Relaxed point defects in IrCuNi6 (Cmmm)

Each is one defect in a periodic cell, named by the atoms that it adds and removes. Nearby atoms may have rearranged, and its site needn't be the most stable one. Unless it was free, the lattice is the bulk crystal's, which may come from another functional.

One interstitial H atom (Cu6HIr6Ni36, net moment 25.3 μB), relaxed in r2SCAN with the lattice free:
49
Lattice="-3.5595 7.5543 0 3.5599 7.5545 5.0041 3.5599 7.5545 -5.0041" pbc="T T T"
Ni 1.781 8.822 -3.752
Ni 1.781 11.354 -3.752
Ni 1.782 13.865 -3.751
Cu 0.002 7.57 -2.509
Ni 3.557 7.558 -2.509
Ni 0.006 10.087 -2.509
Cu 3.521 10.087 -2.509
Cu 0.001 12.603 -2.509
Ni 3.557 12.614 -2.509
H 1.894 17.642 -2.509
Ni 1.781 3.791 -1.267
Ni 1.783 6.308 -1.266
Ni -1.778 8.832 -1.267
Ni 1.781 8.822 -1.265
Ni 1.781 11.354 -1.265
Ni 1.782 13.865 -1.267
Ni 5.342 13.868 -1.267
Ni 5.341 11.364 -1.245
Ni 1.78 16.368 -1.245
Ni -0.009 2.534 -0.019
Ir 0.001 5.053 -0.006
Ni 0.006 7.57 -0.009
Ir 3.561 7.571 -0.006
Ir 0.015 10.089 -0.023
Ni 3.551 10.089 0.006
Ni 0.006 12.607 -0.007
Ir 3.561 12.607 -0.007
Ni 3.566 15.125 -0.004
Ir 3.575 17.643 0.01
Ni 3.566 20.162 -0.006
Ni 1.781 3.809 1.232
Ni -1.78 8.814 1.232
Ni 1.783 6.313 1.254
Ni 1.781 8.825 1.251
Ni 5.341 11.346 1.254
Ni 1.782 11.354 1.251
Ni 1.784 13.87 1.253
Ni 5.343 13.862 1.253
Ni 1.782 16.387 1.254
Cu 0.005 7.566 2.496
Ni 3.561 7.574 2.496
Ni 0.039 10.091 2.496
Cu 3.557 10.091 2.496
Cu 0.006 12.617 2.496
Ni 3.561 12.609 2.496
Ni 1.781 8.825 3.74
Ni 1.782 11.354 3.74
Ni 1.784 13.87 3.738
Ir 3.561 7.571 4.997
